Relaxed structures from a DFT study of a free-standing (001) film of 6 cation layers cut from brookite (Pbca) TiO2; indexed on a 9.2 × 5.4 × 5.1 Å cell, with 1 NH3 taken up on each face per 50 Å² cell

They can include metastable forms, forms that only their symmetry keeps from distorting, and reference structures, such as a clean host or a free molecule. Many lattices were held, and may come from another functional. Learned potentials proposed many of the starting structures, and made any amorphous part.

A film (6 H, 2 N, 48 O and 24 Ti atoms), relaxed in r2SCAN+rVV10:
80
Lattice="5.4414 0 0 0 9.1668 0 0 0 30.7" pbc="T T F"
H 0.151 6.108 6.985
H 4.149 6.852 7.076
O 3.621 1.976 7.592
O 0.871 2.438 7.584
N 5.016 6.697 7.58
H 0.047 7.602 7.737
Ti 5.151 1.317 8.405
Ti 2.415 3.081 8.357
O 3.456 4.66 8.399
O 0.893 8.956 8.417
O 3.595 0.025 9.34
O 0.76 4.502 9.265
Ti 4.628 5.545 9.416
Ti 2.025 8.188 9.65
O 4.994 2.064 10.082
O 2.261 2.494 10.081
O 3.229 6.65 10.314
O 0.551 7.096 10.425
Ti 3.421 1.132 10.921
Ti 0.626 3.542 10.875
O 4.558 4.633 11.124
O 1.864 9.164 11.162
O 4.619 0.066 11.903
O 1.883 4.534 11.859
Ti 3.228 5.817 12.048
Ti 0.491 7.889 12.086
O 3.371 2.116 12.612
O 0.643 2.484 12.61
O 2.11 7.071 12.941
O 4.804 6.678 12.959
Ti 4.994 1.237 13.511
Ti 2.231 3.346 13.494
O 3.529 4.682 13.701
O 0.835 9.081 13.735
O 3.546 0.087 14.425
O 0.821 4.498 14.422
Ti 4.881 5.716 14.661
Ti 2.176 8.031 14.651
O 4.876 2.11 15.186
O 2.154 2.48 15.168
O 3.293 6.681 15.542
O 0.572 7.05 15.523
Ti 0.566 3.444 16.048
Ti 3.271 1.13 16.058
O 4.626 4.663 16.287
O 1.901 9.073 16.285
O 4.612 0.08 16.974
O 1.917 4.479 17.009
Ti 3.216 5.815 17.215
Ti 0.453 7.923 17.198
O 3.336 2.089 17.769
O 0.642 2.483 17.75
O 4.803 6.676 18.099
O 2.075 7.044 18.097
Ti 4.956 1.271 18.624
Ti 2.219 3.344 18.661
O 0.828 9.094 18.806
O 3.564 4.627 18.85
O 3.583 9.162 19.548
O 0.889 4.528 19.585
Ti 4.82 5.618 19.835
Ti 2.025 8.028 19.789
O 4.895 2.063 20.285
O 2.217 2.51 20.396
O 3.185 6.666 20.628
O 0.453 7.097 20.627
Ti 3.421 0.972 21.06
Ti 0.819 3.615 21.293
O 4.686 4.659 21.443
O 1.852 9.134 21.369
O 4.553 0.204 22.293
O 1.991 4.499 22.312
Ti 0.296 7.843 22.304
Ti 3.031 6.079 22.352
H 5.397 1.559 22.972
N 0.421 2.468 23.13
O 4.575 6.722 23.125
O 1.825 7.183 23.118
H 1.283 2.322 23.644
H 5.276 3.056 23.715

A film (6 H, 2 N, 48 O and 24 Ti atoms), relaxed in r2SCAN+rVV10:
80
Lattice="5.4414 0 0 0 9.1668 0 0 0 31.2" pbc="T T F"
H 3.791 2.408 7.015
H 2.834 1.169 7.533
N 3.469 1.904 7.839
O 0.734 2.382 8.072
O 4.88 6.77 8.355
H 5.375 7.614 8.461
O 3.464 4.533 8.832
Ti 5.097 1.222 8.922
O 0.861 8.929 8.894
Ti 2.125 3.284 8.962
O 0.773 4.472 9.709
Ti 4.607 5.623 9.701
O 3.555 0.086 9.766
Ti 2.036 8.152 10.106
O 4.919 2.092 10.552
O 2.179 2.497 10.571
O 3.194 6.637 10.734
O 0.559 7.103 10.914
Ti 3.381 1.159 11.407
Ti 0.52 3.553 11.422
O 4.552 4.684 11.587
O 1.868 9.145 11.618
O 1.862 4.545 12.322
O 4.603 0.084 12.353
Ti 3.224 5.813 12.474
Ti 0.483 7.896 12.544
O 3.336 2.13 13.077
O 0.601 2.503 13.08
O 4.778 6.697 13.425
O 2.099 7.083 13.404
Ti 4.958 1.223 13.988
Ti 2.209 3.38 13.966
O 3.514 4.69 14.162
O 0.817 9.101 14.205
O 3.525 0.1 14.885
O 0.8 4.514 14.885
Ti 4.858 5.739 15.117
Ti 2.157 8.028 15.104
O 2.13 2.495 15.632
O 4.851 2.123 15.651
O 3.275 6.693 16.003
O 0.554 7.065 15.982
Ti 3.238 1.144 16.524
Ti 0.537 3.457 16.51
O 4.603 4.678 16.748
O 1.881 9.084 16.747
O 4.59 0.093 17.435
O 1.895 4.493 17.472
Ti 3.196 5.825 17.68
Ti 0.433 7.941 17.66
O 3.313 2.102 18.231
O 0.619 2.498 18.213
O 4.785 6.69 18.562
O 2.056 7.058 18.56
Ti 4.934 1.285 19.086
Ti 2.195 3.359 19.123
O 3.544 4.64 19.312
O 0.807 9.109 19.267
O 3.562 0.01 20.009
O 0.868 4.543 20.048
Ti 2.006 8.041 20.249
Ti 4.8 5.635 20.296
O 4.874 2.078 20.747
O 2.196 2.525 20.859
O 3.167 6.681 21.089
O 0.434 7.112 21.088
Ti 3.4 0.987 21.522
Ti 0.799 3.631 21.757
O 1.831 9.149 21.831
O 4.666 4.674 21.907
O 4.533 0.221 22.754
O 1.971 4.515 22.773
Ti 3.015 6.093 22.813
Ti 0.279 7.86 22.764
H 5.38 1.573 23.432
N 0.409 2.478 23.592
O 4.558 6.739 23.585
O 1.808 7.198 23.576
H 1.275 2.325 24.098
H 5.272 3.066 24.185

A film (6 H, 2 N, 48 O and 24 Ti atoms), relaxed in r2SCAN+rVV10:
80
Lattice="5.4414 0 0 0 9.1668 0 0 0 31.6" pbc="T T F"
H 1.101 2.176 7.002
H 0.141 3.418 7.511
N 0.772 2.682 7.823
O 3.477 2.208 8.055
O 2.178 6.984 8.342
H 2.674 6.141 8.452
O 0.766 0.057 8.817
Ti 4.867 1.307 8.942
Ti 2.399 3.368 8.909
O 3.602 4.826 8.882
O 3.517 0.118 9.693
O 0.856 4.503 9.746
Ti 1.908 8.134 9.686
Ti 4.786 5.602 10.089
O 2.219 2.499 10.538
O 4.918 2.097 10.551
O 0.499 7.12 10.723
O 3.305 6.656 10.896
Ti 3.268 1.039 11.404
Ti 0.679 3.426 11.398
O 4.614 4.614 11.603
O 1.855 9.077 11.571
O 4.604 0.047 12.308
O 1.907 4.508 12.334
Ti 3.229 5.869 12.526
Ti 0.53 7.953 12.457
O 3.346 2.09 13.063
O 0.634 2.462 13.06
O 4.845 6.679 13.389
O 2.083 7.065 13.407
Ti 4.946 1.205 13.963
Ti 2.268 3.375 13.958
O 0.815 9.071 14.147
O 3.567 4.658 14.187
O 3.534 0.085 14.865
O 0.841 4.496 14.871
Ti 4.915 5.736 15.08
Ti 2.168 8.022 15.103
O 4.868 2.105 15.623
O 2.151 2.478 15.63
O 3.304 6.686 15.973
O 0.582 7.058 15.972
Ti 3.258 1.155 16.518
Ti 0.562 3.44 16.498
O 4.64 4.67 16.735
O 1.89 9.081 16.726
O 4.604 0.075 17.413
O 1.918 4.488 17.452
Ti 3.226 5.791 17.637
Ti 0.462 7.96 17.64
O 3.327 2.094 18.212
O 0.648 2.481 18.19
O 4.826 6.676 18.538
O 2.097 7.049 18.536
Ti 4.943 1.285 19.074
Ti 2.202 3.37 19.141
O 3.567 4.633 19.292
O 0.824 9.093 19.264
O 3.559 0.032 19.997
O 0.876 4.494 20.027
Ti 4.906 5.624 20.194
Ti 2.052 8.011 20.202
O 4.868 2.075 20.702
O 2.233 2.541 20.878
O 3.251 6.68 21.045
O 0.511 7.084 21.062
Ti 3.386 1.022 21.51
Ti 0.822 3.552 21.913
O 4.655 4.704 21.907
O 1.873 9.09 21.85
O 4.567 0.248 22.72
Ti 3.304 5.893 22.656
Ti 0.332 7.956 22.691
O 1.965 4.644 22.781
H 0.057 1.56 23.149
O 0.557 2.401 23.256
O 4.695 6.796 23.542
N 1.959 7.271 23.776
H 2.592 8.007 24.084
H 1.633 6.766 24.598

A film (6 H, 2 N, 48 O and 24 Ti atoms), relaxed in r2SCAN+rVV10:
80
Lattice="5.4414 0 0 0 9.1668 0 0 0 31.6" pbc="T T F"
H 1.1 2.176 7
H 0.14 3.417 7.51
N 0.771 2.681 7.821
O 3.476 2.207 8.053
O 2.177 6.982 8.34
H 2.673 6.139 8.45
O 0.764 0.055 8.814
Ti 4.866 1.305 8.937
Ti 2.398 3.367 8.908
O 3.601 4.824 8.882
O 3.516 0.116 9.691
O 0.855 4.501 9.743
Ti 1.906 8.132 9.683
Ti 4.786 5.601 10.088
O 4.916 2.094 10.548
O 2.218 2.497 10.537
O 0.498 7.119 10.721
O 3.303 6.655 10.893
Ti 3.271 1.036 11.401
Ti 0.675 3.422 11.395
O 4.614 4.614 11.601
O 1.854 9.077 11.568
O 4.603 0.045 12.306
O 1.906 4.506 12.329
Ti 3.224 5.87 12.523
Ti 0.535 7.957 12.455
O 3.347 2.089 13.06
O 0.633 2.46 13.055
O 4.844 6.678 13.385
O 2.082 7.064 13.405
Ti 2.268 3.373 13.945
Ti 4.945 1.203 13.968
O 0.816 9.07 14.144
O 3.566 4.657 14.183
O 3.535 0.083 14.862
O 0.84 4.495 14.866
Ti 4.915 5.74 15.065
Ti 2.169 8.023 15.111
O 4.87 2.104 15.622
O 2.148 2.477 15.622
O 3.307 6.68 15.971
O 0.578 7.053 15.967
Ti 3.248 1.156 16.519
Ti 0.579 3.439 16.488
O 4.64 4.662 16.733
O 1.887 9.078 16.72
O 4.599 0.077 17.41
O 1.919 4.484 17.448
Ti 3.258 5.751 17.62
Ti 0.432 7.929 17.646
O 3.326 2.089 18.21
O 0.65 2.473 18.184
O 4.812 6.674 18.542
O 2.095 7.039 18.512
Ti 4.951 1.275 19.042
Ti 2.187 3.358 19.171
O 0.825 9.084 19.247
O 3.557 4.623 19.307
O 3.576 0.017 19.986
O 0.847 4.471 20.029
Ti 2.099 7.984 20.12
Ti 4.859 5.595 20.272
O 4.864 2.066 20.701
O 2.223 2.51 20.864
O 3.233 6.69 21.044
O 0.527 7.094 21.045
Ti 3.436 1 21.509
O 1.853 9.143 21.823
Ti 0.765 3.511 21.895
O 4.68 4.767 21.948
Ti 0.528 7.994 22.612
O 4.58 0.148 22.694
Ti 3.084 5.972 22.724
O 1.987 4.524 22.756
H 5.424 1.533 23.194
O 0.438 2.399 23.265
O 1.928 7.153 23.503
N 4.668 6.726 23.83
H 5.292 6.02 24.215
H 4.295 7.277 24.6

A film (6 H, 2 N, 48 O and 24 Ti atoms), relaxed in r2SCAN+rVV10:
80
Lattice="5.4414 0 0 0 9.1668 0 0 0 31.6" pbc="T T F"
H 3.873 2.7 6.992
H 2.876 1.445 7.38
N 3.503 2.149 7.763
O 0.804 2.575 8.092
O 2.294 6.99 8.329
H 2.749 6.124 8.401
O 0.745 9.114 8.837
Ti 5.088 1.396 8.866
O 3.592 4.738 8.904
Ti 2.203 3.42 8.985
O 3.493 0.189 9.649
Ti 1.964 8.1 9.699
O 0.877 4.568 9.768
Ti 4.738 5.592 10.088
O 4.937 2.118 10.545
O 2.204 2.519 10.552
O 0.51 7.101 10.735
O 3.308 6.657 10.892
Ti 3.319 1.019 11.321
Ti 0.628 3.406 11.476
O 4.598 4.61 11.611
O 1.883 9.067 11.566
O 4.615 0.048 12.289
O 1.906 4.509 12.344
Ti 0.551 7.958 12.424
Ti 3.216 5.872 12.554
O 3.361 2.099 13.057
O 0.636 2.462 13.079
O 4.845 6.684 13.388
O 2.081 7.067 13.412
Ti 2.299 3.354 13.94
Ti 4.913 1.173 13.986
O 0.814 9.076 14.149
O 3.571 4.671 14.185
O 3.535 0.086 14.866
O 0.842 4.504 14.873
Ti 4.923 5.753 15.064
Ti 2.151 8.034 15.122
O 4.868 2.109 15.626
O 2.153 2.485 15.628
O 3.304 6.69 15.974
O 0.579 7.065 15.977
Ti 3.249 1.172 16.537
Ti 0.578 3.453 16.482
O 4.638 4.671 16.737
O 1.888 9.09 16.727
O 4.6 0.089 17.418
O 1.918 4.495 17.453
Ti 3.259 5.761 17.618
Ti 0.432 7.94 17.661
O 3.326 2.101 18.217
O 0.651 2.484 18.189
O 4.811 6.685 18.549
O 2.096 7.051 18.521
Ti 4.956 1.291 19.049
Ti 2.182 3.376 19.177
O 3.556 4.634 19.314
O 0.825 9.095 19.256
O 3.576 0.03 19.993
O 0.847 4.485 20.036
Ti 2.102 7.995 20.127
Ti 4.854 5.606 20.28
O 4.865 2.079 20.709
O 2.223 2.523 20.87
O 3.233 6.702 21.053
O 0.526 7.106 21.052
Ti 3.435 1.013 21.515
O 1.853 9.156 21.831
Ti 0.766 3.523 21.903
O 4.679 4.779 21.956
Ti 0.528 8.008 22.618
O 4.58 0.162 22.701
Ti 3.084 5.985 22.734
O 1.986 4.537 22.764
H 5.424 1.545 23.201
O 0.439 2.41 23.271
O 1.927 7.166 23.51
N 4.669 6.74 23.837
H 5.293 6.034 24.222
H 4.297 7.291 24.608
